Relaxed structures from a DFT study of interstitial H in amorphous Ga-Zn oxide (Ga:Zn = 1:5)

They can include metastable forms and reference structures, such as a clean host or a free molecule. Learned potentials proposed many of the starting structures, and made any amorphous part.

A periodic cell (Ga12HO78Zn60, charge +1), relaxed in r2SCAN:
151
Lattice="12.3414 0 0 0 12.3414 0 0 0 12.3414" pbc="T T T"
Zn 3.509 7.585 0.038
Zn 6.334 2.635 0.308
Zn 3.168 10.258 0.326
Ga 0.231 11.68 0.274
O 0.891 3.829 0.447
Zn 2.829 2.843 0.477
Zn 6.407 10.918 0.614
O 4.847 3.787 0.723
O 4.511 11.589 0.716
Zn 11.913 8.297 0.812
O 8.11 2.247 0.874
Zn 9.457 3.607 0.974
Ga 1.546 5.484 0.982
Zn 8.675 8.146 1.001
O 9.521 11.953 1.025
O 0.162 6.589 1.404
O 6.924 9.127 1.447
O 0.011 10.184 1.413
O 12.326 0.704 1.458
O 2.828 8.739 1.471
Ga 6.236 7.384 1.554
O 7.822 6.48 1.703
Ga 8.326 0.72 1.952
Zn 0.234 2.713 1.977
O 10.227 8.621 1.997
Zn 10.428 10.58 2.067
O 2.348 2.372 2.216
Zn 4.53 5.022 2.199
O 6.919 11.94 2.173
O 10.873 3.698 2.348
O 2.595 5.277 2.489
Zn 1.524 9.835 2.584
Zn 11.504 5.543 2.667
Zn 4.455 11.888 2.688
Zn 1.604 0.696 2.795
O 4.953 6.954 2.773
Zn 11.11 0.563 3.174
Zn 3.846 8.551 3.214
Zn 6.935 10.218 3.218
O 2.451 11.473 3.245
Zn 8.166 5.628 3.389
O 9.216 1.194 3.511
O 4.967 10.128 3.524
O 4.722 1.223 3.601
O 8.034 3.769 3.591
Zn 3.587 2.775 3.659
O 0.203 1.62 3.824
O 10.067 6.212 3.846
Ga 10.064 8.064 3.782
Zn 9.757 3.055 3.929
O 4.98 4.206 3.891
O 10.412 11.249 3.901
O 8.307 8.684 4.15
Ga 2.228 5.3 4.33
H 7.725 7.878 4.341
O 2.17 9.014 4.25
Zn 6.497 3.13 4.412
O 0.442 5.854 4.395
Zn 5.23 6.085 4.664
O 7.089 6.484 4.84
Zn 0.768 7.786 4.881
O 11.379 8.637 4.868
O 7.126 11.122 5.049
Zn 8.782 12.23 5.005
O 2.339 3.571 5.07
Zn 2.345 10.885 5.141
Zn 0.465 2.8 5.249
O 3.43 6.342 5.245
Zn 4.933 0.783 5.404
O 10.892 3.342 5.471
Zn 11.035 5.36 5.471
Zn 5.255 10.412 5.467
Zn 11.271 10.498 5.468
Zn 8.025 9.696 5.94
O 6.049 2.192 6.009
O 5.169 8.698 6.226
O 3.906 11.717 6.221
O 0.689 11.057 6.265
Zn 3.417 7.94 6.419
Ga 7.699 6.493 6.565
O 9.671 10.597 6.616
O 8.723 1.007 6.66
O 9.324 5.686 6.7
O 1.492 7.943 6.707
Zn 10.247 2.19 6.927
Zn 2.795 3.193 6.998
O 0.984 2.25 7.061
O 8.001 8.233 7.194
Zn 0.552 0.343 7.329
O 12.004 5.326 7.303
Ga 7.123 1.632 7.386
Zn 0.676 9.508 7.531
Zn 1.344 6.268 7.598
O 6.298 5.936 7.658
Zn 5.845 8.121 7.922
Zn 9.682 8.953 7.865
O 11.088 0.701 8.016
Zn 4.332 0.135 8.074
O 2.596 4.834 8.096
Ga 10.322 5.277 8.14
O 6.264 0.239 8.234
Zn 0.055 3.537 8.167
Zn 9.455 11.906 8.175
O 3.686 2.027 8.313
Zn 4.361 5.634 8.28
O 3.92 7.498 8.364
O 10.382 3.473 8.49
O 11.474 8.719 8.459
O 7.542 2.88 8.69
Zn 6.877 4.612 9.004
O 1.597 9.851 9.172
O 1.204 0.424 9.269
O 9.353 10.217 9.362
Zn 2.101 2.111 9.61
O 10.444 6.309 9.647
O 1.218 6.838 9.587
Zn 2.661 8.288 9.562
Zn 9.198 2.454 9.7
O 6.335 8.605 9.697
Zn 4.811 2.608 9.839
O 4.979 4.545 9.838
Ga 11.883 7.504 9.798
O 3.96 11.626 9.847
O 8.834 0.539 9.919
Zn 11.696 0.912 9.869
O 0.794 3.587 9.963
Ga 2.108 11.337 10.025
Zn 6.94 0.233 10.081
Zn 1.989 5.111 10.113
Zn 5.088 10 10.331
Zn 11.009 10.02 10.296
Zn 7.955 9.519 10.389
O 7.655 5.451 10.536
Zn 6.68 7.1 10.828
O 5.892 1.558 11.106
O 10.688 2.112 11.072
Ga 9.273 6.085 11.106
O 3.595 9.051 11.119
O 6.714 10.885 11.087
O 11.459 11.681 11.139
O 3.233 2.075 11.173
O 11.6 8.49 11.297
Zn 11.763 3.695 11.45
O 8.583 7.828 11.454
Zn 9.743 0.369 11.639
Zn 4.264 0.451 11.573
Zn 4.715 5.088 11.64
O 2.741 5.797 11.879
O 1.895 11.504 11.862
O 10.207 4.854 12.073
O 5.387 6.859 12.293

A periodic cell (Ga12HO78Zn60, charge +1), relaxed in HSE06:
151
Lattice="12.3414 0 0 0 12.3414 0 0 0 12.3414" pbc="T T T"
Zn 3.515 7.589 0.043
Zn 6.331 2.63 0.31
Zn 3.168 10.256 0.307
Ga 0.23 11.668 0.272
O 0.892 3.838 0.445
Zn 2.829 2.859 0.473
Zn 6.397 10.913 0.618
O 4.847 3.795 0.72
O 4.506 11.586 0.715
Zn 11.901 8.291 0.804
O 8.106 2.257 0.89
Zn 9.46 3.618 0.97
Ga 1.544 5.488 0.983
Zn 8.663 8.139 1.012
O 9.54 11.968 1.035
O 12.329 0.694 1.448
O 0.167 6.59 1.406
O 0.012 10.177 1.409
O 2.833 8.748 1.469
O 6.916 9.122 1.454
Ga 6.233 7.384 1.563
O 7.812 6.479 1.715
Ga 8.335 0.725 1.95
Zn 0.237 2.71 1.966
O 10.221 8.62 1.995
Zn 10.435 10.576 2.071
O 2.35 2.365 2.206
Zn 4.522 5.022 2.201
O 6.938 11.941 2.161
O 10.877 3.703 2.34
O 2.587 5.269 2.489
Zn 1.528 9.834 2.585
Zn 11.513 5.546 2.678
Zn 4.426 11.88 2.687
Zn 1.591 0.699 2.784
O 4.948 6.954 2.77
Zn 11.103 0.571 3.159
Zn 3.843 8.558 3.212
Zn 6.921 10.235 3.217
O 2.431 11.477 3.247
Zn 8.171 5.634 3.405
O 9.213 1.197 3.511
O 4.961 10.133 3.53
O 4.706 1.212 3.598
O 8.04 3.779 3.612
Zn 3.583 2.77 3.652
O 0.194 1.629 3.809
O 10.075 6.219 3.848
Ga 10.069 8.064 3.778
Zn 9.762 3.058 3.921
O 4.977 4.205 3.888
O 10.419 11.259 3.896
O 8.316 8.673 4.149
Ga 2.23 5.291 4.33
H 7.736 7.874 4.344
O 2.171 9.017 4.254
Zn 6.498 3.149 4.423
O 0.45 5.851 4.4
Zn 5.23 6.085 4.655
O 7.09 6.49 4.848
Zn 0.773 7.787 4.888
O 11.385 8.643 4.851
Zn 8.775 12.235 5.006
O 2.339 3.567 5.066
Zn 2.341 10.892 5.142
O 7.125 11.115 5.051
Zn 0.464 2.792 5.244
O 3.428 6.332 5.241
Zn 4.963 0.774 5.388
O 10.892 3.342 5.471
Zn 11.033 5.356 5.476
Zn 5.255 10.399 5.474
Zn 11.27 10.5 5.458
Zn 8.041 9.686 5.926
O 6.062 2.189 6.009
O 5.167 8.695 6.238
O 3.92 11.721 6.215
O 0.686 11.057 6.271
Zn 3.422 7.918 6.426
Ga 7.703 6.494 6.567
O 9.672 10.596 6.612
O 8.72 1.009 6.663
O 9.32 5.682 6.709
O 1.495 7.939 6.712
Zn 10.239 2.197 6.93
Zn 2.783 3.193 7.001
O 0.976 2.252 7.058
O 8.009 8.228 7.19
Zn 0.544 0.345 7.338
O 12.001 5.329 7.308
Ga 7.126 1.638 7.391
Zn 0.683 9.503 7.534
Zn 1.342 6.267 7.605
O 6.303 5.933 7.654
Zn 5.85 8.099 7.924
Zn 9.682 8.969 7.866
O 11.083 0.705 8.019
Zn 4.336 0.139 8.072
O 2.597 4.833 8.098
Ga 10.324 5.275 8.139
O 6.266 0.252 8.238
Zn 0.057 3.543 8.167
Zn 9.452 11.91 8.172
O 3.682 2.026 8.314
Zn 4.364 5.629 8.29
O 3.919 7.487 8.37
O 10.387 3.477 8.491
O 11.474 8.726 8.466
O 7.551 2.887 8.683
Zn 6.877 4.614 9.01
O 1.607 9.854 9.168
O 1.202 0.418 9.272
O 9.351 10.221 9.365
Zn 2.102 2.1 9.614
O 10.443 6.31 9.638
O 1.209 6.838 9.591
Zn 2.657 8.286 9.56
Zn 9.204 2.451 9.698
O 6.337 8.605 9.694
Zn 4.796 2.609 9.849
O 4.982 4.543 9.845
Ga 11.878 7.504 9.792
O 3.954 11.622 9.842
O 8.833 0.542 9.929
Zn 11.692 0.899 9.869
O 0.8 3.584 9.96
Ga 2.108 11.335 10.022
Zn 6.94 0.238 10.085
Zn 1.98 5.115 10.112
Zn 5.09 9.998 10.325
Zn 11.01 10.013 10.293
Zn 7.948 9.525 10.385
O 7.658 5.464 10.53
Zn 6.691 7.113 10.841
O 5.888 1.559 11.111
O 10.697 2.11 11.072
Ga 9.274 6.091 11.095
O 3.6 9.043 11.115
O 6.709 10.886 11.09
O 11.46 11.672 11.141
O 3.229 2.067 11.178
O 11.595 8.48 11.29
Zn 11.765 3.696 11.442
O 8.59 7.827 11.461
Zn 4.266 0.443 11.563
Zn 9.758 0.375 11.643
Zn 4.715 5.098 11.643
O 2.738 5.802 11.885
O 1.885 11.491 11.854
O 10.199 4.855 12.055
O 5.392 6.863 12.3

A periodic cell (Ga12HO78Zn60, net moment 1 μB), relaxed in r2SCAN:
151
Lattice="12.3414 0 0 0 12.3414 0 0 0 12.3414" pbc="T T T"
Zn 3.484 7.576 0.002
Zn 6.292 2.596 0.306
Zn 3.126 10.232 0.303
Ga 0.234 11.695 0.295
Zn 2.82 2.796 0.547
O 0.883 3.823 0.487
Zn 6.329 10.946 0.625
O 4.811 3.761 0.722
O 4.448 11.583 0.729
Zn 11.866 8.295 0.793
O 8.055 2.187 0.871
Zn 8.625 8.226 0.95
Ga 1.518 5.49 0.995
O 9.633 12.101 1.171
Zn 9.181 3.795 1.334
O 6.83 9.112 1.317
O 0.137 6.605 1.404
O 12.337 10.182 1.409
O 0.043 0.74 1.459
Ga 6.197 7.364 1.51
O 2.824 8.715 1.46
O 7.817 6.528 1.662
O 10.196 8.64 1.943
Ga 8.283 0.738 2.028
Zn 0.266 2.755 2.056
Zn 10.423 10.575 2.107
Zn 4.479 4.965 2.216
O 6.961 11.855 2.217
O 2.383 2.373 2.314
O 10.938 3.744 2.428
O 2.563 5.303 2.506
Zn 1.477 9.767 2.598
Zn 11.496 5.598 2.731
Zn 4.292 11.74 2.715
O 4.975 6.902 2.786
Zn 1.589 0.701 2.862
Zn 11.049 0.626 3.069
O 8.211 3.923 3.187
Zn 3.834 8.489 3.21
Zn 6.963 10.085 3.186
O 2.343 11.415 3.272
Zn 8.201 5.866 3.409
O 4.993 10.046 3.518
O 9.137 1.249 3.603
O 4.643 1.008 3.667
Zn 3.678 2.637 3.802
Ga 9.969 8.193 3.782
O 0.149 1.613 3.855
O 4.976 4.13 3.87
O 10.067 6.327 3.908
O 10.434 11.327 3.912
Zn 9.792 3.087 3.953
O 8.291 8.88 4.047
O 2.174 8.953 4.239
Ga 2.198 5.25 4.344
Zn 6.746 3.587 4.414
O 0.419 5.835 4.436
Zn 5.166 6.055 4.682
O 11.411 8.706 4.755
Zn 5.982 0.584 4.864
Zn 0.746 7.771 4.893
O 7.029 5.812 4.981
O 2.326 3.535 5.096
O 7.021 11.296 5.126
Zn 8.902 12.173 5.081
Zn 2.313 10.841 5.197
Zn 0.428 2.797 5.273
O 3.39 6.298 5.264
O 10.85 3.367 5.522
Zn 11.002 5.399 5.526
Zn 5.118 10.346 5.484
Zn 11.266 10.51 5.456
O 6.427 2.248 5.753
Zn 7.941 9.643 5.797
O 5.224 8.557 6.135
O 0.627 11.037 6.298
O 3.789 11.472 6.308
Zn 3.422 7.922 6.418
O 9.589 10.58 6.545
Ga 7.658 6.419 6.588
O 8.762 0.944 6.749
O 1.506 7.943 6.707
O 9.335 5.727 6.778
Zn 10.261 2.173 6.965
Zn 2.731 3.206 7.034
O 0.921 2.249 7.086
O 7.931 8.2 7.098
Zn 0.54 0.328 7.348
Ga 7.151 1.693 7.341
O 11.992 5.301 7.343
Zn 0.582 9.466 7.531
Zn 1.288 6.295 7.629
O 6.282 5.97 7.771
Zn 9.63 8.9 7.765
Zn 4.264 0.138 7.899
Zn 5.87 8.122 7.91
O 11.071 0.657 8.04
O 2.554 4.863 8.134
O 6.185 0.379 8.19
Zn 0.029 3.526 8.234
Ga 10.326 5.281 8.211
O 11.398 8.43 8.203
Zn 9.43 11.882 8.174
O 3.609 2.019 8.319
Zn 4.321 5.661 8.333
O 3.93 7.543 8.382
O 10.36 3.462 8.508
O 7.56 2.901 8.678
Zn 6.833 4.588 9.061
O 1.488 9.823 9.176
O 1.167 0.417 9.287
O 9.311 10.159 9.25
Zn 2.601 8.291 9.54
O 1.15 6.873 9.623
Zn 2.04 2.109 9.662
Zn 9.185 2.432 9.708
O 6.38 8.676 9.685
Zn 4.731 2.573 9.83
O 4.932 4.509 9.843
O 10.47 6.21 9.781
Ga 11.798 7.568 9.768
O 3.915 11.625 9.79
Zn 11.658 0.861 9.89
Zn 6.89 0.285 10.024
O 8.804 0.512 9.981
O 0.74 3.587 10.032
Ga 2.071 11.307 9.988
Zn 1.895 5.131 10.143
Zn 5.035 10.015 10.264
Zn 7.929 9.619 10.497
O 7.59 5.416 10.6
Zn 10.569 10.075 10.702
Zn 6.672 7.121 10.793
O 10.681 2.115 11.049
O 5.829 1.552 11.092
O 3.57 9.047 11.088
O 6.607 10.956 11.073
O 3.174 2.049 11.217
Ga 9.224 6.001 11.189
O 11.388 11.715 11.222
O 11.532 8.547 11.273
O 8.55 7.764 11.423
Zn 4.208 0.411 11.538
Zn 11.668 3.685 11.588
Zn 4.679 5.062 11.643
H 9.065 10.192 11.731
Zn 9.706 0.517 11.756
O 1.867 11.477 11.832
O 2.705 5.796 11.887
O 10.065 4.779 12.238
O 5.354 6.84 12.249

A periodic cell (Ga12HO78Zn60, net moment 1 μB), relaxed in HSE06:
151
Lattice="12.3414 0 0 0 12.3414 0 0 0 12.3414" pbc="T T T"
Zn 3.493 7.57 0.015
Zn 6.282 2.597 0.274
Zn 3.102 10.223 0.283
Ga 0.208 11.66 0.273
Zn 2.817 2.824 0.496
O 0.869 3.817 0.471
Zn 6.249 10.815 0.594
O 4.805 3.759 0.705
O 4.443 11.561 0.7
Zn 11.863 8.265 0.774
O 8.062 2.201 0.854
H 8.705 11.29 0.919
Ga 1.514 5.477 0.987
Zn 8.637 8.158 0.988
O 9.475 11.87 1.023
Zn 9.184 3.828 1.306
O 6.85 9.061 1.339
O 0.145 6.589 1.412
O 0.046 10.152 1.41
O 12.236 0.668 1.468
Ga 6.211 7.321 1.533
O 2.837 8.715 1.466
O 7.822 6.468 1.674
Zn 0.241 2.743 2.019
O 10.211 8.617 1.952
Ga 8.204 0.829 2.057
O 7.081 11.773 2.084
O 2.366 2.321 2.238
Zn 4.477 4.96 2.206
Zn 10.627 10.492 2.271
O 10.91 3.743 2.407
O 2.554 5.263 2.493
Zn 1.541 9.757 2.616
Zn 11.499 5.593 2.737
Zn 4.323 11.769 2.689
Zn 1.552 0.678 2.789
O 4.974 6.882 2.793
Zn 11.072 0.655 3.204
O 8.156 3.857 3.218
Zn 3.866 8.485 3.201
Zn 6.985 10.094 3.195
O 2.368 11.436 3.25
Zn 8.174 5.8 3.442
O 5.009 10.056 3.468
O 4.758 1.059 3.551
O 9.159 1.232 3.554
Zn 3.661 2.611 3.713
O 0.194 1.652 3.827
Ga 9.963 8.151 3.791
Zn 9.782 3.11 3.946
O 4.961 4.111 3.852
O 10.054 6.297 3.912
O 10.447 11.352 3.949
O 8.318 8.889 4.049
Ga 2.195 5.224 4.326
O 2.232 8.97 4.283
Zn 6.668 3.411 4.378
O 0.426 5.832 4.431
Zn 5.157 6.004 4.687
O 11.424 8.728 4.703
Zn 0.755 7.781 4.867
O 7.017 5.874 4.987
O 2.34 3.506 5.057
O 6.99 11.28 5.118
Zn 8.804 12.185 5.091
Zn 5.579 0.507 5.154
Zn 2.375 10.911 5.174
Zn 0.443 2.814 5.268
O 3.373 6.254 5.268
Zn 5.175 10.261 5.436
O 10.858 3.36 5.506
Zn 11.003 5.393 5.529
Zn 11.271 10.502 5.495
O 6.3 2.197 5.817
Zn 7.967 9.651 5.797
O 5.166 8.532 6.138
O 3.993 11.685 6.131
O 0.691 11.049 6.286
Zn 3.366 7.886 6.385
Ga 7.657 6.441 6.584
O 9.598 10.599 6.552
O 8.756 0.991 6.718
O 1.44 7.928 6.704
O 9.321 5.724 6.773
Zn 10.274 2.175 6.964
Zn 2.761 3.18 6.99
O 0.928 2.26 7.077
O 7.944 8.213 7.107
Zn 0.545 0.342 7.342
O 11.972 5.33 7.348
Ga 7.15 1.704 7.354
Zn 0.631 9.481 7.54
Zn 1.317 6.263 7.614
O 6.269 5.975 7.748
Zn 9.6 8.968 7.813
Zn 4.315 0.154 7.929
Zn 5.812 8.064 7.893
O 11.08 0.654 8.035
O 2.548 4.816 8.114
O 6.234 0.345 8.19
Zn 0.051 3.557 8.215
Ga 10.301 5.259 8.195
Zn 9.414 11.913 8.171
O 3.637 2.015 8.297
Zn 4.308 5.635 8.315
O 3.858 7.503 8.345
O 11.392 8.673 8.423
O 10.375 3.456 8.508
O 7.551 2.933 8.663
Zn 6.829 4.62 9.057
O 1.515 9.847 9.195
O 1.188 0.423 9.274
O 9.312 10.222 9.327
Zn 2.067 2.119 9.626
O 1.162 6.842 9.597
Zn 2.6 8.285 9.554
Zn 9.167 2.463 9.705
O 10.44 6.231 9.738
O 6.303 8.607 9.659
Zn 4.751 2.579 9.821
O 4.932 4.514 9.84
Ga 11.82 7.497 9.788
O 3.936 11.613 9.774
O 8.784 0.553 9.936
Zn 11.693 0.903 9.872
Zn 6.891 0.229 10.036
O 0.74 3.576 10.02
Ga 2.097 11.334 9.993
Zn 1.911 5.108 10.135
Zn 5.055 9.999 10.267
Zn 10.965 10.032 10.274
Zn 7.915 9.517 10.366
O 7.602 5.447 10.589
Zn 6.655 7.121 10.823
O 5.843 1.534 11.078
O 10.686 2.105 11.053
O 3.574 9.037 11.093
O 6.681 10.886 11.071
O 3.19 2.04 11.185
Ga 9.219 6.053 11.17
O 11.393 11.681 11.174
O 11.575 8.513 11.267
O 8.565 7.829 11.432
Zn 4.228 0.416 11.529
Zn 9.738 0.469 11.627
Zn 11.656 3.702 11.561
Zn 4.666 5.067 11.637
O 1.852 11.489 11.833
O 2.697 5.794 11.884
O 10.062 4.816 12.2
O 5.354 6.826 12.278

A periodic cell (Ga12HO78Zn60, charge -1), relaxed in r2SCAN:
151
Lattice="12.3414 0 0 0 12.3414 0 0 0 12.3414" pbc="T T T"
Zn 3.502 7.57 0.009
Zn 6.276 2.595 0.293
Zn 3.145 10.223 0.292
Ga 0.263 11.693 0.272
O 0.889 3.83 0.487
Zn 2.815 2.783 0.554
Zn 6.355 10.941 0.576
O 4.8 3.762 0.719
O 4.463 11.58 0.72
Zn 11.866 8.295 0.8
Zn 8.646 8.409 0.834
O 8.025 2.222 0.901
Ga 1.528 5.494 0.997
Zn 9.17 3.828 1.334
O 6.802 9.121 1.31
O 9.787 12.326 1.315
O 0.162 0.768 1.4
O 0.151 6.607 1.42
O 0.011 10.198 1.411
Ga 6.25 7.356 1.496
O 2.841 8.716 1.461
O 7.898 6.593 1.63
Zn 0.257 2.746 2.033
O 10.213 8.633 1.954
Ga 8.271 0.793 2.078
Zn 10.393 10.581 2.057
Zn 4.5 4.976 2.213
O 7.031 11.822 2.162
O 2.403 2.381 2.332
O 10.933 3.74 2.424
O 2.583 5.31 2.501
Zn 1.488 9.78 2.597
Zn 11.495 5.595 2.73
Zn 4.307 11.743 2.706
O 5.014 6.906 2.778
Zn 1.589 0.701 2.851
Zn 11.01 0.634 2.985
O 8.219 3.963 3.186
Zn 3.863 8.495 3.195
Zn 6.977 10.078 3.171
O 2.364 11.425 3.285
Zn 8.211 5.91 3.383
O 5.008 10.057 3.51
O 4.71 1.018 3.631
O 9.041 1.28 3.698
O 0.107 1.6 3.818
Zn 3.712 2.631 3.791
Ga 9.978 8.193 3.768
O 4.996 4.134 3.866
O 10.081 6.325 3.923
O 10.426 11.339 3.883
Zn 9.786 3.087 3.956
O 8.295 8.873 4.05
O 2.191 8.946 4.228
Ga 2.205 5.227 4.337
Zn 6.768 3.603 4.42
O 0.429 5.816 4.429
Zn 5.182 6.073 4.679
O 11.425 8.713 4.735
Zn 6.031 0.6 4.854
Zn 0.745 7.76 4.86
O 7.047 5.84 4.97
O 2.325 3.508 5.084
O 7.019 11.289 5.129
Zn 8.922 12.166 5.119
Zn 2.317 10.832 5.202
Zn 0.415 2.765 5.251
O 3.398 6.271 5.258
Zn 11.262 10.52 5.42
O 10.845 3.356 5.527
Zn 10.997 5.389 5.531
Zn 5.137 10.348 5.477
O 6.436 2.264 5.762
Zn 7.978 9.642 5.797
O 5.202 8.539 6.095
O 0.623 11.036 6.285
O 3.796 11.462 6.305
Zn 3.394 7.916 6.38
O 9.603 10.591 6.542
Ga 7.666 6.433 6.588
O 1.486 7.93 6.676
O 8.758 0.929 6.796
O 9.326 5.712 6.787
Zn 10.245 2.171 6.977
Zn 2.71 3.196 7.029
O 0.905 2.237 7.069
O 7.929 8.211 7.115
O 11.985 5.286 7.337
Zn 0.524 0.315 7.352
Ga 7.149 1.691 7.353
Zn 0.55 9.447 7.504
Zn 1.263 6.301 7.629
O 6.272 5.951 7.746
Zn 9.628 8.948 7.819
Zn 4.258 0.13 7.896
Zn 5.827 8.095 7.869
O 11.067 0.661 8.056
O 2.53 4.854 8.12
O 6.173 0.385 8.2
Zn 0.017 3.51 8.23
Ga 10.328 5.29 8.222
O 11.393 8.38 8.159
Zn 9.452 11.863 8.239
O 3.596 2.014 8.313
Zn 4.302 5.641 8.31
O 3.885 7.513 8.336
O 10.35 3.466 8.515
O 7.553 2.896 8.69
Zn 6.826 4.586 9.049
O 1.515 9.815 9.113
O 1.165 0.412 9.28
O 9.335 10.168 9.328
Zn 2.591 8.272 9.527
O 1.124 6.879 9.617
Zn 2.031 2.104 9.669
Zn 9.182 2.436 9.729
O 6.278 8.596 9.657
Zn 4.732 2.559 9.818
O 4.913 4.5 9.828
O 10.466 6.216 9.79
Ga 11.773 7.612 9.775
O 3.908 11.618 9.772
Zn 11.649 0.831 9.91
Zn 6.895 0.263 10.031
O 0.74 3.588 10.026
Ga 2.066 11.289 9.958
O 8.802 0.529 10.056
Zn 1.875 5.143 10.133
Zn 5.012 9.997 10.248
Zn 7.861 9.553 10.365
O 7.578 5.357 10.618
Zn 6.652 7.074 10.781
Zn 10.361 10.07 11.012
O 6.595 10.916 11.024
O 5.82 1.543 11.088
O 10.698 2.131 11.053
O 3.55 9.024 11.078
O 3.167 2.042 11.22
Ga 9.203 6.004 11.19
O 11.382 11.718 11.242
O 11.534 8.559 11.288
O 8.506 7.75 11.355
Zn 4.198 0.396 11.522
Zn 11.669 3.701 11.588
Zn 4.662 5.048 11.629
Zn 9.74 0.546 11.811
O 1.889 11.449 11.801
O 2.7 5.8 11.877
O 10.066 4.793 12.239
H 9.203 10.107 12.243
O 5.357 6.811 12.264

A periodic cell (Ga12HO78Zn60, charge -1), relaxed in HSE06:
151
Lattice="12.3414 0 0 0 12.3414 0 0 0 12.3414" pbc="T T T"
Zn 3.506 7.577 0.012
Zn 6.272 2.592 0.297
Zn 3.147 10.226 0.277
Ga 0.26 11.685 0.275
Zn 2.814 2.799 0.547
O 0.892 3.836 0.484
Zn 6.344 10.938 0.59
O 4.797 3.772 0.713
O 4.456 11.582 0.726
Zn 11.861 8.293 0.789
O 8.017 2.224 0.919
Zn 8.634 8.366 0.857
Ga 1.525 5.496 0.997
Zn 9.174 3.822 1.339
O 6.8 9.115 1.314
O 9.779 12.307 1.301
O 0.149 0.756 1.401
O 0.152 6.607 1.416
O 0.014 10.191 1.407
Ga 6.239 7.359 1.505
O 2.844 8.728 1.459
O 7.872 6.584 1.653
O 10.207 8.64 1.942
Zn 0.264 2.743 2.028
Ga 8.282 0.787 2.072
Zn 10.407 10.581 2.059
Zn 4.486 4.974 2.214
O 7.038 11.827 2.164
O 2.405 2.372 2.321
O 10.941 3.745 2.419
O 2.57 5.301 2.503
Zn 1.496 9.784 2.599
Zn 11.502 5.599 2.74
Zn 4.297 11.742 2.715
Zn 1.578 0.703 2.845
O 5 6.907 2.773
Zn 11.011 0.632 2.986
O 8.227 3.961 3.2
Zn 3.857 8.507 3.195
Zn 6.973 10.088 3.175
O 2.354 11.431 3.287
Zn 8.217 5.901 3.4
O 5.007 10.059 3.518
O 4.702 1.013 3.641
O 9.062 1.273 3.683
O 0.106 1.611 3.81
Zn 3.709 2.63 3.784
Ga 9.984 8.199 3.759
Zn 9.799 3.083 3.948
O 4.994 4.134 3.859
O 10.085 6.336 3.922
O 10.435 11.339 3.879
O 8.306 8.88 4.039
O 2.192 8.952 4.233
Ga 2.205 5.226 4.339
Zn 6.764 3.615 4.426
O 0.435 5.818 4.434
Zn 5.177 6.067 4.663
O 11.432 8.713 4.717
Zn 6.027 0.606 4.859
Zn 0.753 7.765 4.871
O 7.04 5.835 4.98
O 2.326 3.511 5.083
O 7.018 11.289 5.131
Zn 8.919 12.162 5.113
Zn 0.416 2.765 5.25
Zn 2.31 10.842 5.205
O 3.397 6.267 5.256
Zn 11.262 10.513 5.415
O 10.848 3.359 5.526
Zn 10.994 5.389 5.534
Zn 5.136 10.345 5.486
O 6.45 2.263 5.762
Zn 7.982 9.632 5.788
O 5.205 8.55 6.121
O 0.616 11.033 6.292
O 3.797 11.47 6.3
Zn 3.408 7.897 6.399
O 9.6 10.588 6.528
Ga 7.665 6.425 6.591
O 1.494 7.928 6.685
O 8.758 0.934 6.787
O 9.321 5.703 6.793
Zn 10.241 2.176 6.978
Zn 2.703 3.197 7.03
O 0.9 2.238 7.069
O 7.935 8.198 7.101
O 11.981 5.291 7.34
Zn 0.516 0.315 7.359
Ga 7.156 1.696 7.352
Zn 0.558 9.441 7.514
Zn 1.263 6.299 7.634
O 6.277 5.949 7.749
Zn 9.62 8.955 7.819
Zn 4.262 0.134 7.896
Zn 5.846 8.087 7.886
O 11.061 0.662 8.055
O 2.534 4.856 8.121
O 6.176 0.396 8.196
Zn 0.02 3.517 8.23
Ga 10.329 5.283 8.218
O 11.387 8.385 8.166
Zn 9.446 11.864 8.223
O 3.592 2.015 8.314
Zn 4.306 5.642 8.319
O 3.896 7.512 8.354
O 10.357 3.466 8.514
O 7.565 2.903 8.676
Zn 6.823 4.582 9.058
O 1.52 9.818 9.119
O 1.162 0.404 9.282
O 9.321 10.175 9.311
Zn 2.587 8.274 9.528
O 1.12 6.877 9.618
Zn 2.031 2.091 9.672
Zn 9.188 2.429 9.724
O 6.309 8.615 9.668
Zn 4.71 2.565 9.831
O 4.913 4.501 9.835
O 10.465 6.206 9.783
Ga 11.768 7.6 9.768
O 3.902 11.614 9.771
Zn 11.644 0.818 9.906
Zn 6.89 0.276 10.031
O 0.747 3.584 10.022
Ga 2.066 11.289 9.961
O 8.797 0.532 10.053
Zn 1.871 5.145 10.133
Zn 5.02 9.994 10.246
Zn 7.876 9.594 10.425
O 7.58 5.367 10.611
Zn 6.677 7.094 10.795
O 10.703 2.122 11.049
Zn 10.386 10.064 10.969
O 6.572 10.941 11.036
O 5.814 1.553 11.09
O 3.557 9.022 11.076
O 3.164 2.03 11.223
Ga 9.207 5.992 11.182
O 11.387 11.711 11.244
O 11.536 8.549 11.276
O 8.529 7.732 11.376
Zn 4.207 0.388 11.515
Zn 11.668 3.693 11.582
Zn 4.669 5.066 11.633
Zn 9.747 0.533 11.8
O 1.878 11.442 11.798
O 2.698 5.807 11.883
H 9.137 10.125 12.144
O 10.059 4.782 12.229
O 5.362 6.822 12.266
